Relaxed point defects in Ge3CdO7 (P-1)

Each is one defect in a periodic cell, named by the atoms that it adds and removes. Nearby atoms may have rearranged, and its site needn't be the most stable one. Unless it was free, the lattice is the bulk crystal's, which may come from another functional.

O in place of one Ge atom (Cd8Ge23O57, charge -1, atomic moments summing to 0.9 μB), loosely relaxed in r2SCAN:
88
Lattice="-2.714 -7.8676 -5.6585 -8.0486 1.8029 5.8806 -7.5394 4.1853 -7.0267" pbc="T T T"
O -10.128 -3.832 -9.938
O -11.797 -1.887 -9.393
Cd -9.582 -1.542 -9.408
Ge -9.064 -4.419 -8.738
O -8.22 -2.989 -8.111
O -8.06 1.988 -8.146
O -5.65 -3.908 -7.475
O -9.143 -0.301 -7.435
Ge -7.398 0.4 -7.365
Ge -13.42 -2.882 -7.208
O -13.133 -1.193 -6.955
Ge -5.003 -5.593 -6.859
Ge -6.938 -2.855 -6.898
O -6.635 -1.149 -6.627
O -10.1 2.547 -6.266
Ge -11.912 1.926 -6.186
O -10.307 -2.607 -6.109
Ge -16.423 -0.908 -6.111
O -13.609 1.261 -6.127
O -4.321 -7.116 -6.04
Ge -10.001 -0.895 -5.988
O -14.222 -3.519 -5.735
O -7.153 1.283 -5.691
O -11.178 0.301 -5.495
Ge -9.527 -4.119 -5.38
O -7.731 -3.486 -5.426
O -4.719 -4.724 -5.05
O -8.843 -5.746 -4.744
O -15.487 -0.811 -4.678
O -8.757 -0.797 -4.7
Cd -9.577 3.731 -4.371
O -11.743 2.446 -4.256
Ge -7.829 0.613 -4.152
O -6.355 -6.758 -3.98
Cd -13.845 -2.055 -4.01
O -5.228 2.381 -3.967
Cd -7.021 -2.285 -3.66
O -4.848 -1.845 -3.698
O -11.712 -1.638 -3.692
O -14.088 1.289 -3.747
Ge -5.355 -5.375 -3.479
O -9.629 -3.677 -3.525
O -2.698 -3.628 -3.359
O -15.429 1.57 -3.325
O -8.933 1.681 -3.257
Ge -12.891 3.45 -3.332
Cd -11.095 0.491 -3.222
O -13.557 0.266 -3.108
O -6.756 -0.048 -2.994
O -13.063 -4.222 -2.852
Cd -4.599 0.398 -2.9
O -11.938 4.868 -2.83
Ge -10.602 -2.469 -2.667
O -6.427 -4.282 -2.578
Ge -3.815 -2.531 -2.499
Cd -8.834 -5.653 -2.391
O -9.531 -1.14 -2.196
O -2.931 -1.069 -1.99
O -9.482 3.81 -2.028
O -13.581 2.855 -1.75
O -7.03 2.838 -1.511
O -7.067 -2.187 -1.421
Ge -8.877 2.165 -1.373
O -10.676 1.584 -1.286
O -11.208 -3.155 -1.12
O -4.09 1.724 -1.084
O -4.453 -3.174 -0.976
Ge -8.298 -1.055 -0.905
O -14.04 5.246 -0.819
Ge -6.355 -3.815 -0.661
Ge -1.73 -0.967 -0.682
O -8.126 -4.481 -0.595
O -8.132 0.661 -0.597
O -11.595 -0.798 -0.157
O -5.035 -0.679 0.035
Ge -13.294 3.787 0.016
Ge -11.48 0.912 0.182
Ge -4.854 1.014 0.384
O -8.637 3.043 0.4
O -9.093 -1.706 0.554
O -12.701 2.107 0.636
Ge -10.874 -2.319 0.659
O -10.271 -3.992 1.207
O -10.23 1.047 1.435
Ge -9.304 2.463 1.98
Cd -8.533 -0.514 2.399
O -6.414 -0.029 2.551
O -8.295 1.731 3.165

O in place of one Ge atom (Cd8Ge23O57, charge -3, atomic moments summing to 0.9 μB), loosely relaxed in r2SCAN:
88
Lattice="-2.714 -7.8676 -5.6585 -8.0486 1.8029 5.8806 -7.5394 4.1853 -7.0267" pbc="T T T"
O -10.142 -3.682 -9.916
O -11.757 -1.76 -9.4
Cd -9.406 -1.412 -9.439
Ge -9.083 -4.358 -8.757
O -8.2 -2.987 -8.102
O -8.087 2.05 -8.148
O -5.672 -3.963 -7.453
Ge -7.445 0.363 -7.534
O -9.256 -0.228 -7.441
Ge -13.534 -2.987 -7.182
O -13.256 -1.258 -6.991
Ge -5.054 -5.613 -6.901
Ge -6.921 -2.891 -6.887
O -6.873 -1.171 -6.529
O -10.123 2.523 -6.318
Ge -11.918 1.916 -6.21
O -4.349 -7.12 -6.073
Ge -16.527 -0.888 -6.143
O -13.619 1.154 -6.076
O -10.252 -2.609 -6.05
Ge -9.975 -0.894 -5.995
O -7.22 1.301 -5.774
O -14.337 -3.501 -5.697
O -11.277 0.217 -5.56
O -7.721 -3.545 -5.405
Ge -9.509 -4.141 -5.333
O -4.756 -4.712 -5.062
O -15.599 -0.814 -4.696
Cd -13.492 -0.772 -4.676
O -8.859 -0.646 -4.616
O -11.624 2.469 -4.385
Cd -9.568 3.797 -4.376
Ge -7.701 0.668 -4.191
O -6.333 -6.76 -3.989
O -5.512 2.245 -3.993
O -4.965 -1.953 -3.705
O -11.701 -1.583 -3.726
Cd -7.14 -2.302 -3.642
Ge -5.361 -5.345 -3.485
O -9.635 -3.681 -3.498
O -2.725 -3.598 -3.383
Cd -10.735 0.512 -3.339
O -15.429 1.634 -3.349
O -8.761 1.787 -3.269
Ge -12.919 3.159 -3.332
O -13.05 0.936 -3.058
O -6.748 -0.124 -3.008
Cd -4.561 0.389 -3.006
O -11.965 4.661 -2.852
O -13.101 -4.325 -2.836
Ge -10.678 -2.482 -2.685
O -6.511 -4.325 -2.576
Ge -3.874 -2.548 -2.527
Cd -8.867 -5.844 -2.348
O -9.548 -1.193 -2.177
O -3.009 -1.075 -2.017
O -9.439 3.885 -1.992
O -12.826 0.352 -1.851
O -13.669 2.92 -1.699
O -6.998 2.874 -1.494
O -7.084 -2.188 -1.382
O -10.588 1.656 -1.371
Ge -8.81 2.224 -1.365
O -11.251 -3.175 -1.144
O -4.136 1.659 -1.087
O -4.53 -3.174 -0.987
Ge -8.327 -1.055 -0.888
O -14.147 5.288 -0.849
Ge -6.41 -3.823 -0.704
Ge -1.775 -0.966 -0.725
O -8.183 -4.5 -0.623
O -8.113 0.659 -0.633
O -11.577 -0.8 -0.156
O -5.093 -0.717 0.048
Ge -11.565 0.95 -0.031
Ge -13.389 3.805 -0.023
Ge -4.862 0.973 0.398
O -8.62 3.03 0.409
O -9.114 -1.734 0.549
O -12.77 2.093 0.581
Ge -10.926 -2.299 0.652
O -6.134 2.077 0.953
O -10.356 -3.973 1.176
O -10.371 1.071 1.321
Ge -9.378 2.385 1.937
Cd -8.468 -0.712 2.467
O -6.354 -0.166 2.549
O -8.321 1.614 3.056

O in place of one Ge atom (Cd8Ge23O57, charge -5, atomic moments summing to 0.9 μB), loosely relaxed in r2SCAN:
88
Lattice="-2.714 -7.8676 -5.6585 -8.0486 1.8029 5.8806 -7.5394 4.1853 -7.0267" pbc="T T T"
O -10.026 -3.594 -9.692
Cd -9.861 -1.344 -9.308
O -12.202 -2.14 -9.067
Ge -8.762 -4.147 -8.661
O -7.853 -2.705 -8.212
O -8.007 2.12 -8.088
O -5.762 -4.217 -7.686
Ge -13.263 -2.722 -7.497
Ge -7.415 0.477 -7.444
O -9.172 -0.218 -7.333
O -9.383 -4.918 -7.169
Ge -6.337 -2.62 -7.079
O -13.234 -1.054 -6.908
Ge -4.963 -5.647 -6.796
O -6.691 -0.924 -6.602
O -10.168 -2.613 -6.232
O -10.121 2.523 -6.212
Ge -16.619 -0.78 -6.149
Ge -11.91 1.921 -6.113
O -4.209 -7.189 -6
O -14.153 -3.384 -5.944
Ge -9.97 -0.898 -5.897
O -13.692 1.24 -5.892
O -7.232 1.417 -5.67
O -7.449 -3.265 -5.639
Ge -9.124 -4.019 -5.55
O -11.224 0.281 -5.468
O -5.281 -4.879 -5.184
O -15.294 -0.775 -4.926
O -8.64 -5.666 -4.79
O -8.799 -0.779 -4.571
O -2.293 -5.774 -4.469
Cd -9.374 3.635 -4.386
Ge -14.403 0.625 -4.347
Ge -7.801 0.64 -4.163
O -11.876 2.336 -4.163
O -5.137 2.59 -4.05
Cd -13.602 -2.385 -4.041
O -11.464 -1.819 -3.924
Cd -6.875 -2.308 -3.758
O -4.674 -1.708 -3.817
O -9.324 -3.585 -3.674
Ge -5.335 -5.387 -3.468
O -15.257 1.86 -3.428
O -3.971 -4.185 -3.257
Ge -12.881 3.538 -3.314
O -8.934 1.652 -3.226
O -13.415 -0.124 -3.123
O -6.685 -0.092 -3.091
Cd -11.243 0.32 -3.084
O -13.25 -4.481 -3.009
Cd -4.595 0.524 -2.946
O -12.03 4.992 -2.807
Ge -10.502 -2.615 -2.721
O -6.571 -4.379 -2.593
Cd -8.871 -5.563 -2.474
O -2.139 -3.256 -2.547
Ge -3.804 -2.568 -2.499
O -9.634 -1.229 -2.009
O -9.545 3.68 -2.039
O -3.103 -1.001 -1.873
O -13.566 2.984 -1.737
O -7.039 -2.175 -1.469
O -11.255 -3.473 -1.413
Ge -9.077 2.071 -1.304
O -10.791 1.406 -1.209
O -4.026 1.468 -1.082
O -4.631 -3.035 -0.883
Ge -6.449 -3.807 -0.773
Ge -8.309 -1.103 -0.8
O -8.062 0.658 -0.757
O -14.084 5.348 -0.761
Ge -1.81 -0.986 -0.674
O -8.236 -4.397 -0.617
O -12.584 -0.536 -0.602
Ge -13.203 3.929 -0.048
O -5.146 -0.739 0.22
Ge -11.838 0.795 0.255
O -8.702 2.957 0.311
Ge -4.736 0.951 0.453
O -12.679 2.306 0.645
O -8.695 -1.756 0.726
O -10.339 0.817 1.279
O -3.551 0.93 1.768
Ge -9.46 2.301 1.795
Cd -8.431 -0.447 2.358
O -6.323 0.108 2.529
O -8.328 1.725 2.962

O in place of one Ge atom (Cd8Ge23O57, charge +1, atomic moments summing to 0.8 μB), loosely relaxed in r2SCAN:
88
Lattice="-2.714 -7.8676 -5.6585 -8.0486 1.8029 5.8806 -7.5394 4.1853 -7.0267" pbc="T T T"
O -10.077 -3.706 -9.928
O -11.906 -1.888 -9.35
Cd -9.753 -1.466 -9.299
Ge -9.039 -4.359 -8.731
O -8.131 -2.928 -8.182
O -8.008 1.941 -8.17
O -5.657 -3.947 -7.438
O -9.131 -0.281 -7.412
Ge -7.362 0.376 -7.35
Ge -13.42 -2.856 -7.227
O -13.154 -1.142 -6.991
Ge -6.931 -2.864 -6.877
Ge -4.976 -5.626 -6.814
O -6.607 -1.158 -6.622
O -10.021 2.538 -6.271
Ge -16.443 -0.871 -6.153
O -13.618 1.291 -6.18
Ge -11.79 1.937 -6.203
O -10.314 -2.591 -6.115
O -4.24 -7.133 -6.005
Ge -9.998 -0.884 -5.974
O -14.219 -3.482 -5.746
O -7.124 1.293 -5.689
O -11.235 0.289 -5.525
Ge -9.531 -4.108 -5.377
O -7.747 -3.474 -5.419
O -4.702 -4.745 -5.048
O -8.842 -5.749 -4.754
O -15.31 -0.885 -4.789
O -8.769 -0.753 -4.688
Cd -9.521 3.741 -4.379
O -11.783 2.39 -4.266
Ge -7.819 0.643 -4.144
O -6.363 -6.803 -3.985
O -14.482 0.765 -4.026
O -5.219 2.423 -3.968
Cd -13.773 -2.238 -3.903
Cd -7.023 -2.233 -3.671
O -4.849 -1.802 -3.698
O -11.694 -1.601 -3.635
Ge -5.396 -5.392 -3.518
O -9.64 -3.684 -3.52
O -2.722 -3.612 -3.361
O -15.492 1.571 -3.412
Ge -12.885 3.458 -3.352
O -8.913 1.732 -3.266
O -13.653 0.262 -3.217
Cd -11.071 0.501 -3.206
O -6.764 -0.037 -2.976
Cd -4.599 0.422 -2.908
O -13.031 -4.238 -2.821
O -11.96 4.884 -2.829
O -6.46 -4.256 -2.648
Ge -10.576 -2.467 -2.635
Ge -3.81 -2.488 -2.507
Cd -8.853 -5.662 -2.424
O -9.478 -1.146 -2.202
O -2.912 -1.06 -1.954
O -9.481 3.836 -2.033
O -13.578 2.832 -1.786
O -7.012 2.886 -1.517
O -6.996 -2.153 -1.352
Ge -8.872 2.193 -1.37
O -10.662 1.59 -1.288
O -11.172 -3.161 -1.087
O -4.059 1.648 -1.058
O -4.46 -3.162 -0.988
Ge -8.276 -1.021 -0.903
Ge -6.356 -3.85 -0.793
O -14.032 5.272 -0.777
Ge -1.647 -0.973 -0.709
O -8.141 -4.46 -0.633
O -8.107 0.691 -0.598
O -11.599 -0.792 -0.162
Ge -13.278 3.785 0.025
O -5.052 -0.742 0.082
Ge -11.473 0.918 0.18
Ge -4.88 0.978 0.397
O -8.638 3.053 0.403
O -9.074 -1.69 0.548
O -12.679 2.132 0.635
Ge -10.856 -2.289 0.659
O -10.213 -3.944 1.293
O -10.229 1.042 1.442
Ge -9.291 2.449 1.981
Cd -8.529 -0.498 2.376
O -6.399 -0.049 2.501
O -8.299 1.705 3.182

Cd in place of one O atom (Cd9Ge24O55, charge +2), relaxed in r2SCAN:
88
Lattice="-2.714 -7.8676 -5.6585 -8.0486 1.8029 5.8806 -7.5394 4.1853 -7.0267" pbc="T T T"
O -10.022 -3.613 -10.08
O -11.96 -1.914 -9.244
Cd -9.82 -1.372 -9.209
Ge -9.078 -4.361 -8.855
O -8.159 -2.937 -8.298
O -8.044 2.061 -8.097
Ge -7.375 0.406 -7.51
O -5.629 -3.971 -7.404
O -9.119 -0.253 -7.365
O -9.613 -4.945 -7.213
Ge -13.349 -2.873 -7.238
Ge -6.96 -2.889 -7.028
O -13.232 -1.171 -6.846
Ge -5.011 -5.613 -6.731
O -6.642 -1.188 -6.659
O -10.225 -2.575 -6.167
O -10.099 2.536 -6.248
Ge -16.616 -0.919 -6.107
Ge -11.87 1.941 -6.135
O -4.295 -7.135 -5.986
Ge -9.983 -0.863 -5.93
O -13.734 1.251 -5.897
O -14.177 -3.578 -5.778
O -7.032 1.212 -5.765
O -7.704 -3.427 -5.466
O -11.243 0.278 -5.499
Ge -9.479 -4.09 -5.413
O -4.777 -4.687 -4.947
O -15.352 -0.815 -4.86
Cd -5.499 -1.787 -4.76
O -8.823 -5.702 -4.726
O -8.802 -0.732 -4.59
Ge -14.432 0.618 -4.361
Cd -9.476 3.741 -4.429
Ge -7.671 0.574 -4.213
O -11.768 2.391 -4.241
O -6.359 -6.804 -3.956
O -5.251 2.375 -4.04
Cd -13.687 -2.283 -3.941
O -11.548 -1.815 -3.78
O -9.588 -3.695 -3.458
O -15.496 1.739 -3.473
Ge -5.446 -5.393 -3.403
Ge -12.851 3.486 -3.353
O -2.938 -3.573 -3.254
Cd -7.677 -2.48 -3.336
O -6.485 -0.317 -3.299
O -8.498 1.841 -3.324
O -13.421 -0.061 -3.15
Cd -11.271 0.372 -3.225
Cd -4.435 0.585 -2.863
O -13.028 -4.258 -2.796
O -11.907 4.886 -2.816
O -6.547 -4.305 -2.511
Ge -10.607 -2.525 -2.542
Ge -4.168 -2.43 -2.5
Cd -8.787 -5.68 -2.336
O -9.489 -1.216 -2.078
O -9.41 3.815 -2.068
O -3.036 -1.083 -1.993
O -13.538 2.829 -1.8
O -10.427 1.505 -1.475
Ge -8.672 2.204 -1.465
O -7.057 -2.164 -1.228
O -11.238 -3.094 -0.969
O -4.084 1.691 -0.987
O -4.614 -3.136 -0.845
O -14.006 5.244 -0.849
Ge -8.305 -1.025 -0.742
Ge -1.798 -0.974 -0.695
O -7.906 0.671 -0.75
Ge -6.435 -3.854 -0.603
O -8.245 -4.397 -0.525
Ge -13.258 3.761 -0.061
O -5.087 -0.735 0.111
O -11.675 -0.643 0.053
Ge -11.136 1.057 0.055
O -8.553 3.078 0.371
Ge -4.907 0.966 0.454
O -12.524 2.042 0.583
O -9.176 -1.563 0.701
Ge -10.928 -2.256 0.815
O -10.28 -3.889 1.378
O -10.045 1.106 1.419
Ge -9.155 2.542 1.996
Cd -8.541 -0.418 2.541
O -6.367 0.002 2.512
O -8.237 1.812 3.248

Cd in place of one O atom (Cd9Ge24O55, charge +4), loosely relaxed in r2SCAN:
88
Lattice="-2.714 -7.8676 -5.6585 -8.0486 1.8029 5.8806 -7.5394 4.1853 -7.0267" pbc="T T T"
O -10.201 -3.529 -9.915
O -11.474 -0.971 -9.587
Ge -9.064 -4.347 -8.891
O -8.041 -3.021 -8.37
O -8.478 1.948 -8.314
Cd -10.605 -2.178 -8.132
O -12.171 -3.939 -7.758
Ge -7.51 0.267 -7.5
O -9.659 -4.902 -7.261
O -9.264 -0.279 -7.229
Ge -13.557 -2.991 -7.145
Ge -6.776 -2.883 -7.135
Ge -4.958 -5.608 -6.912
O -13.103 -1.308 -6.897
O -6.709 -1.189 -6.73
O -4.203 -7.152 -6.25
O -10.254 2.647 -6.289
O -9.974 -2.541 -6.101
Ge -16.733 -0.883 -6.078
Ge -11.945 1.871 -6.015
O -13.802 1.192 -5.825
O -7.182 1.173 -5.814
O -7.517 -3.66 -5.677
Ge -9.875 -0.837 -5.589
Ge -9.304 -4.178 -5.503
O -11.224 -4.73 -5.372
O -11.177 0.317 -5.37
O -4.647 -4.672 -5.227
O -15.379 -0.901 -4.914
O -8.767 -5.794 -4.834
O -8.483 -0.735 -4.473
Cd -9.581 3.731 -4.496
Ge -14.599 0.567 -4.313
O -11.774 2.41 -4.204
Cd -13.452 -2.186 -4.07
Ge -7.35 0.629 -4.055
O -5.706 2.107 -4.09
O -6.123 -6.528 -4.012
O -11.273 -1.707 -3.974
Cd -7.21 -2.463 -3.854
O -9.272 -3.634 -3.622
Ge -5.342 -4.836 -3.521
O -15.634 1.747 -3.49
Ge -12.936 3.472 -3.379
O -5.095 -2.746 -3.332
O -8.514 1.734 -3.265
O -13.453 -0.066 -3.184
Cd -4.126 0.694 -3.241
Cd -11.307 0.421 -3.06
O -12.921 -4.212 -2.979
O -6.218 -0.287 -2.944
Ge -10.339 -2.517 -2.764
O -11.995 4.853 -2.807
Cd -8.7 -5.624 -2.433
O -6.678 -4.527 -2.341
Cd -2.745 -3.477 -2.065
O -9.484 -1.121 -2.103
O -3.399 -1.176 -2.017
O -13.74 2.887 -1.883
Ge -5.236 -1.646 -1.824
O -13.554 -2.194 -1.747
Ge -8.712 2.205 -1.462
O -10.516 1.657 -1.378
O -11.089 -3.196 -1.281
O -6.997 -2.128 -1.275
O -3.978 1.608 -1.148
Ge -8.301 -0.972 -0.811
Ge -2.035 -0.917 -0.788
O -14.219 5.272 -0.799
O -4.749 -3.089 -0.697
O -7.985 0.719 -0.628
O -8.277 -4.386 -0.46
Ge -6.481 -4.015 -0.531
O -11.618 -0.724 -0.155
Ge -13.472 3.711 -0.154
O -5.106 -0.69 -0.001
O -11.666 4.302 -0.022
Ge -11.352 0.989 0.062
Ge -10.88 -2.34 0.347
Ge -4.695 1.046 0.402
O -12.728 2.017 0.475
O -9.16 -1.586 0.636
O -10.332 -3.776 1.319
O -10.245 1.149 1.447
Ge -9.131 2.494 1.837
O -6.253 -0.018 2.341
Cd -8.363 -0.359 2.356
O -8.123 1.791 3.026

Cd in place of one O atom (Cd9Ge24O55, charge -2), loosely relaxed in r2SCAN:
88
Lattice="-2.714 -7.8676 -5.6585 -8.0486 1.8029 5.8806 -7.5394 4.1853 -7.0267" pbc="T T T"
O -10.061 -3.472 -9.928
O -12.077 -1.924 -9.534
Cd -9.958 -1.264 -9.074
Ge -9.092 -4.281 -8.755
O -8.079 -2.942 -8.242
O -7.992 1.89 -8.187
O -11.236 0.673 -8.134
O -12.208 -3.874 -7.658
O -5.569 -3.997 -7.483
Ge -7.471 0.243 -7.354
O -9.757 -4.947 -7.21
Ge -13.532 -2.838 -7.132
Ge -6.836 -2.873 -7.011
O -9.148 -0.378 -7.029
O -13.2 -1.152 -6.927
Ge -4.959 -5.575 -6.783
O -6.556 -1.209 -6.56
Ge -11.243 1.707 -6.522
O -10.196 -2.657 -6.265
O -9.639 2.608 -6.277
Ge -16.675 -0.961 -6.052
O -4.081 -7.012 -6.027
O -14.343 -3.47 -5.657
O -7.694 -3.582 -5.574
Ge -10.035 -1.072 -5.566
O -7.175 1.154 -5.618
Ge -9.52 -4.104 -5.402
O -11.048 0.34 -5.346
O -11.432 -4.642 -5.205
O -4.935 -4.746 -5.1
O -15.361 -0.928 -4.865
O -8.619 -0.948 -4.47
Cd -9.563 3.748 -4.365
Ge -14.554 0.605 -4.309
Ge -7.883 0.617 -4.058
Cd -6.895 -2.435 -3.858
Cd -13.36 -2.264 -3.948
O -11.129 -1.723 -3.909
O -5.443 2.326 -3.934
O -11.554 2.491 -3.87
Ge -5.645 -5.546 -3.686
O -9.597 -3.771 -3.547
O -2.508 -3.41 -3.543
O -4.931 -1.808 -3.349
O -8.837 1.872 -3.27
O -15.741 1.458 -3.234
Ge -12.831 3.43 -3.187
O -13.496 -0.187 -3.136
Cd -11.42 0.477 -3.029
Cd -4.649 0.402 -2.897
O -12.937 -4.216 -2.763
O -6.744 -4.492 -2.749
O -6.917 -0.002 -2.74
O -12.071 4.973 -2.732
Ge -9.977 -2.286 -2.586
Cd -8.852 -5.721 -2.501
Ge -3.585 -2.462 -2.513
O -8.091 -2.314 -1.98
O -9.734 -0.565 -2.047
O -2.905 -0.968 -1.791
O -13.627 2.827 -1.673
Ge -8.959 2.358 -1.39
Ge -8.053 -0.624 -1.211
O -10.772 1.871 -1.232
O -10.95 -2.931 -1.136
O -4.072 1.591 -1.13
Ge -6.664 -3.978 -0.849
Ge -1.406 -0.857 -0.783
O -14.272 5.191 -0.684
O -8.383 -4.68 -0.594
O -8.341 0.963 -0.48
O -6.081 -0.411 -0.447
O -11.633 -0.692 0.008
Ge -13.413 3.727 0.083
Ge -11.409 1.035 0.189
Ge -5.138 0.967 0.164
O -8.778 -1.469 0.373
Ge -10.511 -2.109 0.496
O -12.738 2.088 0.724
O -6.252 2.121 0.864
Cd -6.12 -2.076 0.977
O -10.17 -3.749 1.334
O -3.899 0.866 1.475
O -10.299 1.151 1.565
Ge -9.22 2.492 2.007
Cd -8.487 -0.587 2.44
O -6.337 -0.204 2.548
O -8.313 1.622 3.229

Cd in place of one O atom (Cd9Ge24O55, charge -4), loosely relaxed in r2SCAN:
88
Lattice="-2.714 -7.8676 -5.6585 -8.0486 1.8029 5.8806 -7.5394 4.1853 -7.0267" pbc="T T T"
O -10.107 -3.585 -9.815
Cd -9.903 -1.393 -9.154
O -12.151 -1.973 -8.774
Ge -8.983 -4.269 -8.698
O -8.089 -2.88 -8.089
O -8.045 2.149 -8.098
O -5.618 -3.985 -7.584
Ge -7.45 0.516 -7.49
Ge -13.248 -2.691 -7.354
O -9.299 -0.129 -7.439
Ge -4.878 -5.542 -6.821
Ge -6.79 -2.812 -6.785
O -6.696 -6.14 -6.672
O -13.47 -1.027 -6.708
O -6.823 -0.984 -6.733
O -10.364 -2.585 -6.238
O -10.062 2.534 -6.226
O -4.317 -7.155 -6.053
Ge -16.586 -0.886 -6.051
Ge -11.862 1.967 -6.121
Ge -10.04 -0.879 -5.997
O -14.115 -3.366 -5.839
O -13.713 1.383 -5.83
O -7.106 1.373 -5.71
Ge -9.567 -4.219 -5.488
O -7.879 -3.575 -5.508
O -11.255 0.302 -5.488
O -4.508 -4.564 -5.258
Cd -5.361 -1.973 -4.797
O -8.78 -0.76 -4.754
O -15.425 -0.679 -4.728
O -2.376 -5.873 -4.442
Cd -9.541 3.78 -4.377
Ge -14.434 0.746 -4.316
Ge -7.7 0.557 -4.24
O -11.702 2.467 -4.215
Cd -13.709 -2.204 -3.963
O -5.168 2.57 -3.969
O -6.134 -6.547 -3.904
O -11.539 -1.76 -3.822
O -9.659 -3.827 -3.626
Cd -7.527 -2.551 -3.425
O -15.532 1.815 -3.441
O -2.666 -3.484 -3.319
O -6.492 -0.205 -3.269
O -8.797 1.629 -3.34
Ge -12.819 3.502 -3.275
O -13.341 0.083 -3.179
Cd -11.159 0.391 -3.237
Ge -5.271 -5.069 -3.104
O -13.064 -4.294 -2.892
Cd -4.436 0.577 -2.905
O -11.957 4.96 -2.79
Ge -10.553 -2.602 -2.7
Ge -4.175 -2.619 -2.583
Cd -8.845 -5.68 -2.375
O -9.219 -1.472 -2.381
O -6.822 -4.433 -2.305
O -9.561 3.684 -2.07
O -3.109 -1.153 -1.998
O -13.528 2.913 -1.734
O -7.01 2.799 -1.593
Ge -8.868 2.081 -1.486
O -10.633 1.481 -1.417
O -11.066 -3.402 -1.234
O -7.071 -2.074 -1.171
O -4.655 -3.101 -0.806
Ge -8.578 -1.152 -0.708
Ge -1.874 -0.971 -0.728
O -8.131 0.557 -0.749
O -14.027 5.284 -0.717
Ge -6.566 -3.728 -0.555
O -8.394 -4.324 -0.472
O -10.559 -0.976 -0.366
Ge -11.417 0.767 0.037
Ge -13.162 3.827 0
O -4.923 -0.624 0.231
O -8.634 2.983 0.295
Ge -4.679 1.088 0.51
O -12.444 2.329 0.695
Ge -10.739 -2.382 0.806
O -8.81 -2.028 0.868
O -6.139 1.998 0.868
O -10.15 1.007 1.335
Ge -9.296 2.442 1.895
Cd -8.59 -0.439 2.472
O -6.397 -0.052 2.619
O -8.293 1.744 3.107

Cd in place of one O atom (Cd9Ge24O55, charge +3, atomic moments summing to 0.7 μB), loosely relaxed in r2SCAN:
88
Lattice="-2.714 -7.8676 -5.6585 -8.0486 1.8029 5.8806 -7.5394 4.1853 -7.0267" pbc="T T T"
O -10.02 -3.615 -10.155
O -11.964 -1.939 -9.222
Cd -9.818 -1.422 -9.19
Ge -9.179 -4.448 -8.892
O -8.231 -3.002 -8.354
O -8.058 2.071 -8.121
Ge -7.413 0.409 -7.54
O -5.654 -3.956 -7.403
O -9.171 -0.223 -7.369
Ge -13.321 -2.876 -7.251
O -9.595 -4.917 -7.164
Ge -7.032 -2.904 -7.101
O -13.218 -1.174 -6.832
Ge -5.045 -5.596 -6.732
O -6.727 -1.193 -6.742
O -10.08 2.539 -6.244
O -10.237 -2.549 -6.137
Ge -16.65 -0.938 -6.09
Ge -11.86 1.965 -6.075
O -4.293 -7.108 -5.988
Ge -9.994 -0.835 -5.91
O -13.74 1.257 -5.872
O -14.173 -3.594 -5.801
O -7.028 1.193 -5.798
O -7.7 -3.384 -5.476
O -11.253 0.298 -5.459
Ge -9.47 -4.066 -5.403
O -4.794 -4.671 -4.948
Cd -5.559 -1.829 -4.937
O -15.355 -0.829 -4.882
O -8.799 -5.668 -4.699
O -8.822 -0.69 -4.555
Ge -14.473 0.615 -4.358
Cd -9.474 3.736 -4.43
Ge -7.596 0.532 -4.236
O -11.736 2.414 -4.21
O -5.291 2.335 -4.073
O -6.353 -6.791 -3.954
Cd -13.698 -2.283 -3.969
O -11.564 -1.796 -3.758
O -15.555 1.74 -3.497
Ge -5.428 -5.396 -3.393
O -9.604 -3.691 -3.447
O -6.404 -0.464 -3.391
Ge -12.836 3.516 -3.351
O -3.039 -3.596 -3.254
Cd -7.694 -2.494 -3.309
O -8.214 1.891 -3.298
Cd -11.338 0.372 -3.194
O -13.476 -0.07 -3.139
Cd -4.405 0.611 -2.906
O -13.037 -4.244 -2.796
O -11.894 4.916 -2.817
O -6.433 -4.212 -2.509
Ge -10.612 -2.512 -2.534
Cd -8.806 -5.671 -2.318
Ge -4.084 -2.471 -2.339
O -9.463 -1.236 -2.06
O -9.41 3.769 -2.084
O -3.035 -1.064 -1.986
O -13.547 2.825 -1.833
O -10.356 1.442 -1.481
Ge -8.622 2.194 -1.421
O -7.036 -2.165 -1.195
O -11.26 -3.075 -0.966
O -4.1 1.673 -0.993
O -14.01 5.237 -0.893
O -4.592 -3.154 -0.767
Ge -8.296 -1.036 -0.714
Ge -1.776 -0.947 -0.675
O -7.843 0.649 -0.744
Ge -6.455 -3.862 -0.56
O -8.256 -4.403 -0.519
Ge -13.26 3.755 -0.101
O -5.059 -0.738 0.125
O -11.697 -0.624 0.1
Ge -11.113 1.071 0.051
O -8.548 3.077 0.38
Ge -4.915 0.972 0.468
O -12.531 2.023 0.537
O -9.213 -1.531 0.72
Ge -10.949 -2.265 0.792
O -10.275 -3.861 1.393
O -10.056 1.124 1.437
Ge -9.156 2.558 2.006
Cd -8.49 -0.387 2.517
O -6.33 0.022 2.488
O -8.25 1.812 3.258
